Relaxed structures from a DFT study of atomic O adsorbed on Ru(0001) precovered with 3.9 O per nm²

They can include metastable forms and reference structures, such as a clean host or a free molecule. Learned potentials proposed many of the starting structures, and made any amorphous part.

A slab (O5Ru64), relaxed in rev-vdW-DF2 with the first 32 atoms held:
69
Lattice="10.8425 0 0 -5.4212 9.3898 0 0 0 20" pbc="T T F"
Ru 0 1.565 6
Ru 2.711 1.565 6
Ru 5.421 1.565 6
Ru 8.132 1.565 6
Ru -1.355 3.912 6
Ru 1.355 3.912 6
Ru 4.066 3.912 6
Ru 6.777 3.912 6
Ru -2.711 6.26 6
Ru 0 6.26 6
Ru 2.711 6.26 6
Ru 5.421 6.26 6
Ru -4.066 8.607 6
Ru -1.355 8.607 6
Ru 1.355 8.607 6
Ru 4.066 8.607 6
Ru 1.355 0.783 8.138
Ru 4.066 0.783 8.138
Ru 6.777 0.783 8.138
Ru 9.487 0.783 8.138
Ru 0 3.13 8.138
Ru 2.711 3.13 8.138
Ru 5.421 3.13 8.138
Ru 8.132 3.13 8.138
Ru -1.355 5.477 8.138
Ru 1.355 5.477 8.138
Ru 4.066 5.477 8.138
Ru 6.777 5.477 8.138
Ru -2.711 7.825 8.138
Ru 0 7.825 8.138
Ru 2.711 7.825 8.138
Ru 5.421 7.825 8.138
Ru 1.362 3.908 10.239
Ru 6.782 3.913 10.239
Ru -0.015 1.58 10.296
Ru 2.726 1.577 10.298
Ru 5.409 1.585 10.285
Ru 8.146 1.583 10.286
Ru -1.351 3.889 10.293
Ru 4.068 3.89 10.294
Ru -2.734 6.28 10.294
Ru 0.027 6.269 10.287
Ru 2.685 6.271 10.285
Ru 5.443 6.276 10.294
Ru -4.062 8.586 10.255
Ru -1.354 8.595 10.253
Ru 1.359 8.581 10.287
Ru 4.077 8.596 10.252
Ru 6.776 0.784 12.299
Ru -1.364 5.499 12.303
Ru 4.073 5.5 12.302
Ru 1.354 0.802 12.369
Ru 4.096 0.875 12.388
Ru 9.457 0.875 12.388
Ru -0.069 3.081 12.393
Ru 2.788 3.076 12.395
Ru 5.339 3.1 12.396
Ru 8.219 3.094 12.396
Ru 6.775 5.52 12.379
Ru 1.354 5.561 12.394
Ru -2.739 7.777 12.449
Ru 0.089 7.778 12.39
Ru 2.63 7.782 12.389
Ru 5.454 7.773 12.446
O 1.361 3.907 13.532
O 6.782 3.896 13.543
O -1.252 8.639 13.554
O 3.976 8.641 13.555
O -4.062 8.699 13.66

A slab (O5Ru64), relaxed in rev-vdW-DF2 with the first 32 atoms held:
69
Lattice="10.8425 0 0 -5.4212 9.3898 0 0 0 20" pbc="T T F"
Ru 0 1.565 6
Ru 2.711 1.565 6
Ru 5.421 1.565 6
Ru 8.132 1.565 6
Ru -1.355 3.912 6
Ru 1.355 3.912 6
Ru 4.066 3.912 6
Ru 6.777 3.912 6
Ru -2.711 6.26 6
Ru 0 6.26 6
Ru 2.711 6.26 6
Ru 5.421 6.26 6
Ru -4.066 8.607 6
Ru -1.355 8.607 6
Ru 1.355 8.607 6
Ru 4.066 8.607 6
Ru 1.355 0.783 8.138
Ru 4.066 0.783 8.138
Ru 6.777 0.783 8.138
Ru 9.487 0.783 8.138
Ru 0 3.13 8.138
Ru 2.711 3.13 8.138
Ru 5.421 3.13 8.138
Ru 8.132 3.13 8.138
Ru -1.355 5.477 8.138
Ru 1.355 5.477 8.138
Ru 4.066 5.477 8.138
Ru 6.777 5.477 8.138
Ru -2.711 7.825 8.138
Ru 0 7.825 8.138
Ru 2.711 7.825 8.138
Ru 5.421 7.825 8.138
Ru 0.006 1.564 10.234
Ru 5.428 1.564 10.234
Ru -0.001 6.25 10.246
Ru 5.434 6.249 10.243
Ru 2.713 1.541 10.297
Ru 8.135 1.546 10.295
Ru -1.336 3.928 10.3
Ru 1.336 3.924 10.281
Ru 4.086 3.92 10.279
Ru 6.757 3.93 10.3
Ru -2.707 6.239 10.262
Ru 2.715 6.242 10.292
Ru -4.071 8.621 10.302
Ru -1.348 8.619 10.303
Ru 1.348 8.625 10.278
Ru 4.075 8.625 10.276
Ru 2.713 3.193 12.311
Ru 8.131 3.16 12.314
Ru 2.712 7.893 12.311
Ru 1.432 0.731 12.403
Ru 3.993 0.734 12.4
Ru 6.853 0.736 12.392
Ru 9.416 0.741 12.389
Ru -0.006 3.162 12.375
Ru 5.424 3.165 12.376
Ru -1.354 5.428 12.442
Ru 1.431 5.425 12.394
Ru 3.997 5.425 12.391
Ru 6.777 5.428 12.446
Ru 0.035 7.847 12.367
Ru 5.385 7.843 12.366
Ru -2.711 7.914 12.4
O 0.005 1.545 13.544
O 5.426 1.547 13.541
O 0.108 6.273 13.585
O 5.322 6.274 13.588
O -2.705 6.355 13.619

A slab (O5Ru64), relaxed in rev-vdW-DF2 with the first 32 atoms held:
69
Lattice="10.8425 0 0 -5.4212 9.3898 0 0 0 20" pbc="T T F"
Ru 0 1.565 6
Ru 2.711 1.565 6
Ru 5.421 1.565 6
Ru 8.132 1.565 6
Ru -1.355 3.912 6
Ru 1.355 3.912 6
Ru 4.066 3.912 6
Ru 6.777 3.912 6
Ru -2.711 6.26 6
Ru 0 6.26 6
Ru 2.711 6.26 6
Ru 5.421 6.26 6
Ru -4.066 8.607 6
Ru -1.355 8.607 6
Ru 1.355 8.607 6
Ru 4.066 8.607 6
Ru 1.355 0.783 8.138
Ru 4.066 0.783 8.138
Ru 6.777 0.783 8.138
Ru 9.487 0.783 8.138
Ru 0 3.13 8.138
Ru 2.711 3.13 8.138
Ru 5.421 3.13 8.138
Ru 8.132 3.13 8.138
Ru -1.355 5.477 8.138
Ru 1.355 5.477 8.138
Ru 4.066 5.477 8.138
Ru 6.777 5.477 8.138
Ru -2.711 7.825 8.138
Ru 0 7.825 8.138
Ru 2.711 7.825 8.138
Ru 5.421 7.825 8.138
Ru 4.076 3.898 10.234
Ru 6.778 3.897 10.249
Ru 0.004 6.274 10.244
Ru -1.342 8.603 10.248
Ru 4.069 8.604 10.234
Ru -0.019 1.557 10.267
Ru 2.729 1.576 10.28
Ru 5.403 1.589 10.293
Ru 8.152 1.573 10.294
Ru -1.363 3.904 10.279
Ru 1.371 3.908 10.286
Ru -2.711 6.263 10.301
Ru 2.703 6.271 10.286
Ru 5.429 6.269 10.305
Ru -4.073 8.595 10.291
Ru 1.352 8.588 10.299
Ru 1.365 0.847 12.307
Ru 6.753 0.789 12.308
Ru -0.006 3.068 12.322
Ru 4.065 0.81 12.369
Ru 9.477 0.867 12.394
Ru 2.656 3.097 12.389
Ru 5.395 3.076 12.447
Ru 8.214 3.098 12.391
Ru -1.361 5.439 12.371
Ru 1.371 5.479 12.367
Ru 4.022 5.49 12.367
Ru 6.811 5.565 12.394
Ru -2.808 7.811 12.399
Ru 2.691 7.809 12.371
Ru 5.489 7.765 12.402
Ru 0.054 7.852 12.445
O 4.088 8.616 13.546
O 3.975 3.948 13.612
O 6.866 3.953 13.566
O 0.005 6.181 13.608
O -1.444 8.647 13.588
